Relaxed structures from a DFT study of these cases:
- tetrakis(dimethylamido)hafnium adsorbed on a full inhibitor layer of acetylacetone (enol) (bound by Hacac + OH* → C5H7O2* + H2O; 2.8 per nm²) on wurtzite CoO(0001) with 5.7 bridging OH per nm² (a model of cobalt's native oxide)
- the reaction O-H* + Hf(NMe2)4 → O-Hf(NMe2)3* + HNMe2 (Hf(NMe2)4 = tetrakis(dimethylamido)hafnium) at a full inhibitor layer of acetylacetone (enol) (bound by Hacac + OH* → C5H7O2* + H2O; 2.8 per nm²) on wurtzite CoO(0001) with 5.7 bridging OH per nm² (a model of cobalt's native oxide)
- the reaction [C5H7O2]* + Hf(NMe2)4 → NMe2* + [C5H7O2]Hf(NMe2)3* (Hf(NMe2)4 = tetrakis(dimethylamido)hafnium) at a full inhibitor layer of acetylacetone (enol) (bound by Hacac + OH* → C5H7O2* + H2O; 2.8 per nm²) on wurtzite CoO(0001) with 5.7 bridging OH per nm² (a model of cobalt's native oxide)
- tetrakis(dimethylamido)hafnium adsorbed on a full inhibitor layer of acetylacetone (enol) (bound by Hacac + OH* → C5H7O2* + H2O; 2.8 per nm²), less one molecule per cell, on wurtzite CoO(0001) with 5.7 bridging OH per nm² (a model of cobalt's native oxide)
- the reaction O-H* + Hf(NMe2)4 → O-Hf(NMe2)3* + HNMe2 (Hf(NMe2)4 = tetrakis(dimethylamido)hafnium) at a full inhibitor layer of acetylacetone (enol) (bound by Hacac + OH* → C5H7O2* + H2O; 2.8 per nm²), less one molecule per cell, on wurtzite CoO(0001) with 5.7 bridging OH per nm² (a model of cobalt's native oxide)
- the reaction [C5H7O2]* + Hf(NMe2)4 → NMe2* + [C5H7O2]Hf(NMe2)3* (Hf(NMe2)4 = tetrakis(dimethylamido)hafnium) at a full inhibitor layer of acetylacetone (enol) (bound by Hacac + OH* → C5H7O2* + H2O; 2.8 per nm²), less one molecule per cell, on wurtzite CoO(0001) with 5.7 bridging OH per nm² (a model of cobalt's native oxide)

They can include metastable forms and reference structures, such as a clean host or a free molecule. Learned potentials proposed many of the starting structures, and made any amorphous part.

A slab (C21Co48H51HfN3O59), relaxed in r2SCAN+rVV10 with the first 40 atoms held:
183
Lattice="12.7368 0 0 -6.3684 11.0304 0 0 0 30" pbc="T T F"
H 1.754 0.906 6
H 8.122 0.905 6.001
H 0.161 3.662 6
H 6.529 3.664 6.001
H -1.429 6.42 6.001
H 4.937 6.42 6
H -3.023 9.176 6.001
H 3.343 9.177 6.001
O 1.616 0.841 6.953
O 7.983 0.842 6.953
O 4.662 0.851 7.036
O 11.029 0.853 7.035
O 0.023 3.599 6.952
O 3.07 3.609 7.035
O 6.391 3.6 6.953
O 9.437 3.61 7.036
O -1.568 6.356 6.953
O 1.477 6.366 7.035
O 4.799 6.357 6.953
O 7.845 6.368 7.035
O -3.161 9.113 6.953
O -0.115 9.124 7.035
O 3.206 9.114 6.953
O 6.253 9.125 7.036
Co -0.131 1.685 7.573
Co 6.237 1.686 7.574
Co -1.722 4.443 7.574
Co 4.645 4.444 7.575
Co -3.314 7.199 7.574
Co 3.053 7.201 7.575
Co -4.906 9.958 7.574
Co 1.461 9.959 7.574
Co 3.227 1.888 7.74
Co 9.595 1.89 7.74
Co 1.635 4.645 7.739
Co 8.002 4.647 7.74
Co 0.044 7.403 7.741
Co 6.411 7.405 7.74
Co -1.549 10.16 7.74
Co 4.818 10.162 7.739
O 6.347 1.798 9.548
O -0.036 1.88 9.514
O -1.652 4.571 9.532
O 4.74 4.585 9.505
O 3.159 7.38 9.516
O -4.78 10.082 9.503
O 1.501 10.084 9.537
O -3.219 7.348 9.552
O 3.222 1.824 9.674
O 9.508 1.836 9.695
O 1.56 4.609 9.672
O 7.894 4.616 9.685
O -0.009 7.316 9.703
O 6.347 7.381 9.677
O -1.589 10.104 9.718
O 4.738 10.147 9.685
Co 1.552 0.911 10.084
Co 6.287 3.64 10.2
Co -1.641 6.386 10.213
Co 4.721 6.415 10.161
Co -3.226 9.188 10.245
Co 3.103 9.208 10.205
Co 7.915 0.862 10.265
Co 11.146 0.975 10.328
Co -0.055 3.697 10.256
Co 3.163 3.694 10.278
Co 9.503 3.695 10.324
Co 1.631 6.441 10.35
Co 7.928 6.463 10.321
Co 6.362 9.248 10.285
Co 4.79 0.919 10.391
Co -0.013 9.155 10.397
O 1.602 0.762 11.983
O 6.276 3.542 12.145
O 4.806 6.28 12.074
O 3.12 9.185 12.136
O 8.024 0.748 12.212
O 3.13 3.639 12.196
O 0.011 3.712 12.178
O -1.658 6.326 12.182
O -3.202 9.15 12.215
O 6.349 9.263 12.226
O 11.215 1.029 12.283
O 9.421 3.782 12.259
O 1.75 6.431 12.295
O 7.841 6.49 12.328
O 4.756 0.954 12.395
O -0.046 9.047 12.376
Co -3.201 7.304 12.629
Co 0.172 1.864 12.736
Co 3.023 1.809 12.818
Co 6.473 1.752 12.806
Co 7.779 4.606 12.839
Co 0.021 7.14 12.821
Co 3.343 7.385 12.786
Co 6.189 7.417 12.825
Co 4.715 10.154 12.841
Co 4.718 4.501 12.911
Co -4.782 10.106 12.942
Co -1.634 10.103 12.946
Co 9.528 1.842 12.988
Co -1.593 4.51 13.003
Co 1.602 4.535 13.149
Co 1.586 9.995 13.075
O 1.55 2.371 14.149
O -0.005 5.505 14.106
O 4.748 8.149 14.069
O 7.859 2.298 14.3
O 6.285 5.057 14.274
O 3.377 10.866 14.258
O 10.565 3.022 14.442
O 3.423 5.025 14.425
H -2.49 7.799 14.482
H 1.554 1.584 14.728
O -4.548 10.628 14.723
O -1.771 10.156 14.882
H 4.728 7.983 15.017
O 1.008 9.602 14.961
H -0.05 5.578 15.062
H -0.895 9.861 15.176
H 11.77 0.932 15.31
H -2.636 6.271 15.418
C 6.176 5.386 15.509
C -2.306 7.327 15.469
C 3.706 10.685 15.489
C 7.963 2.241 15.577
C 3.666 5.383 15.627
H -1.202 7.31 15.554
H 5.803 10.302 15.648
C 10.341 3.012 15.703
C 11.454 0.062 15.889
H 6.221 1.03 15.865
H 8.166 4.827 15.978
H 7.883 6.568 15.984
H -0.329 3.274 16.143
H 1.904 6.469 16.055
C 1.551 9.631 16.116
H 6.021 2.724 16.247
C 4.949 5.561 16.166
C 6.724 1.886 16.326
H 3.014 2.282 16.295
C 9.142 2.563 16.269
C 7.446 5.598 16.255
Hf -3.508 10.124 16.262
C 2.837 10.101 16.411
H 1.818 4.751 16.456
C 2.464 5.633 16.487
N -2.964 8.075 16.492
H 6.798 8.275 16.473
C -1.296 3.519 16.59
H -1.373 4.61 16.668
H 11.542 0.259 16.957
H 0.31 8.131 16.994
H 5.001 5.841 17.209
C 0.691 9.125 17.24
C 3.358 2.035 17.305
H 9.097 2.514 17.349
H 7.301 5.594 17.333
H -0.185 9.775 17.34
N 3.617 0.623 17.436
H 6.91 1.689 17.38
H 3.172 10.032 17.437
H 4.255 2.645 17.503
H 2.721 5.866 17.518
C 6.733 8.696 17.481
H -1.363 3.112 17.598
H 5.68 8.995 17.641
N -5.098 9.803 17.639
H -3.196 6.378 17.75
C -2.824 7.417 17.77
H 2.587 2.385 18.018
H -1.77 7.356 18.102
H 6.926 7.872 18.195
H 1.215 9.091 18.193
H -3.385 7.959 18.535
C 4.228 0.306 18.704
H 5.245 0.724 18.798
H -2.061 10.251 18.84
C -5.39 10.495 18.866
H 6.284 10.803 18.919
H 1.586 0.364 18.96
H 3.651 0.692 19.561
H -5.217 9.873 19.765

A slab (C23Co48H58HfN4O59), relaxed in r2SCAN+rVV10 with the first 40 atoms held:
193
Lattice="12.7368 0 0 -6.3684 11.0304 0 0 0 30" pbc="T T F"
H 1.754 0.906 6
H 8.122 0.905 6.001
H 0.161 3.662 6
H 6.529 3.664 6.001
H -1.429 6.42 6.001
H 4.937 6.42 6
H -3.023 9.176 6.001
H 3.343 9.177 6.001
O 1.616 0.841 6.953
O 7.983 0.842 6.953
O 4.662 0.851 7.036
O 11.029 0.853 7.035
O 0.023 3.599 6.952
O 3.07 3.609 7.035
O 6.391 3.6 6.953
O 9.437 3.61 7.036
O -1.568 6.356 6.953
O 1.477 6.366 7.035
O 4.799 6.357 6.953
O 7.845 6.368 7.035
O -3.161 9.113 6.953
O -0.115 9.124 7.035
O 3.206 9.114 6.953
O 6.253 9.125 7.036
Co -0.131 1.685 7.573
Co 6.237 1.686 7.574
Co -1.722 4.443 7.574
Co 4.645 4.444 7.575
Co -3.314 7.199 7.574
Co 3.053 7.201 7.575
Co -4.906 9.958 7.574
Co 1.461 9.959 7.574
Co 3.227 1.888 7.74
Co 9.595 1.89 7.74
Co 1.635 4.645 7.739
Co 8.002 4.647 7.74
Co 0.044 7.403 7.741
Co 6.411 7.405 7.74
Co -1.549 10.16 7.74
Co 4.818 10.162 7.739
O -0.093 1.875 9.52
O 4.762 4.583 9.521
O -1.638 4.663 9.515
O 3.116 7.303 9.533
O -3.18 7.384 9.524
O -4.792 10.105 9.529
O 1.466 10.12 9.515
O 6.295 1.884 9.568
O 3.164 1.776 9.682
O 9.51 1.762 9.66
O 1.534 4.571 9.698
O 7.898 4.602 9.671
O 6.327 7.339 9.674
O 0.03 7.355 9.707
O 4.765 10.037 9.672
O -1.597 10.149 9.708
Co 3.062 9.174 10.072
Co 1.481 0.926 10.167
Co 7.855 0.903 10.211
Co 3.183 3.655 10.233
Co 9.536 3.66 10.162
Co 4.711 6.4 10.206
Co 11.129 0.876 10.271
Co -0.121 3.685 10.254
Co 6.302 3.698 10.326
Co -1.622 6.474 10.265
Co 7.978 6.472 10.261
Co -3.208 9.197 10.267
Co 6.4 9.178 10.313
Co 4.766 0.943 10.427
Co 1.582 6.407 10.406
Co -0.047 9.191 10.394
O 2.929 9.2 11.988
O 1.368 0.962 12.089
O 9.497 3.554 12.067
O 4.722 6.385 12.145
O 11.118 0.717 12.214
O 7.921 0.873 12.162
O 3.256 3.622 12.156
O -0.205 3.701 12.214
O -1.519 6.499 12.209
O 7.974 6.528 12.191
O -3.14 9.179 12.198
O 6.365 3.832 12.321
O 6.436 9.155 12.298
O 4.819 1.026 12.428
O 1.611 6.314 12.41
O -0.106 9.154 12.364
Co 3.192 7.415 12.731
Co 4.658 9.885 12.691
Co -4.737 10.198 12.716
Co 6.469 1.968 12.762
Co 1.555 4.378 12.752
Co -1.794 4.667 12.76
Co 8.057 4.663 12.836
Co 9.576 1.729 12.874
Co 3.018 1.803 12.931
Co 6.336 7.293 12.854
Co 1.476 10.106 12.872
Co -0.157 1.849 12.984
Co 4.708 4.658 13.017
Co -3.137 7.355 13.005
Co 0.014 7.323 13.09
Co -1.644 10.159 13.123
O 1.493 2.733 14.045
O 9.512 5.33 14.057
O 4.278 8.462 14.077
O -3.487 10.965 14.079
O 8.146 2.502 14.199
O 10.998 2.131 14.377
O 6.012 6.208 14.508
H 3.634 8.965 14.6
H 0.559 4.976 14.72
H -3.119 9.083 14.699
O 2.267 10.263 14.684
O 4.087 4.09 14.798
O -2.777 8.179 14.825
H 2.146 6.606 14.897
H 2.63 0.172 14.975
H 1.653 2.889 14.978
H -1.168 5.273 15.045
H -3.153 5.551 14.993
O -0.636 10.098 14.993
N 0.066 7.01 15.114
H 4.728 1.646 15.181
C -0.157 5.578 15.312
C 8.323 2.905 15.399
H 1.745 8.254 15.404
C 1.462 7.21 15.514
H 6.536 8.445 15.516
C 10.778 2.426 15.606
H 6.229 3.177 15.632
C 5.525 6.57 15.63
C 6.009 0.065 15.77
H 7.195 4.615 15.81
C 2.106 10.749 15.851
C 3.991 4.624 15.951
C 4.928 1.046 16.076
C 9.538 2.825 16.097
C 7.155 3.551 16.055
H 4.214 10.991 16.116
C 5.971 7.862 16.24
H -4.451 9.248 16.245
C 7.27 0.235 16.343
H 4.024 0.501 16.331
H -0.197 1.432 16.271
H -0.142 3.186 16.408
H 0.007 5.298 16.362
C 4.635 5.785 16.378
H 8.464 6.907 16.434
C -0.787 2.313 16.535
Hf -1.464 8.165 16.515
H 1.629 6.9 16.554
H 5.111 8.445 16.564
H 3.036 2.874 16.747
H 2.025 4.33 16.709
C 3.337 10.743 16.713
H 5.205 1.714 16.889
C 3.035 3.954 16.906
H -4.353 10.902 16.897
H 9.494 3.085 17.146
H 7.161 3.452 17.14
H 6.586 7.663 17.12
H 3.486 9.726 17.088
C -4.134 9.829 17.106
H 7.334 0.87 17.218
N -2.387 6.466 17.232
H 8.547 5.379 17.323
C 8.906 6.415 17.302
H 4.378 6.153 17.363
H 1.726 8.851 17.423
N -2.744 9.612 17.417
H 9.623 0.375 17.572
H -1.089 2.26 17.579
H 3.267 4.17 17.948
H -1.972 4.494 17.861
H -4.799 9.568 17.947
C -1.812 5.531 18.177
H 8.514 6.906 18.21
N -0.149 8.297 18.155
H -0.738 5.688 18.283
H 3.599 0.444 18.426
C 1.221 8.685 18.364
C -2.421 10.436 18.566
H -1.345 10.468 18.739
H 1.785 7.915 18.919
H 1.298 9.616 18.955
H -2.26 5.634 19.178
H -1.802 7.861 19.406
C -0.732 8.062 19.47
H -2.909 10.077 19.486
H -0.251 7.209 19.973
H -0.596 8.933 20.128
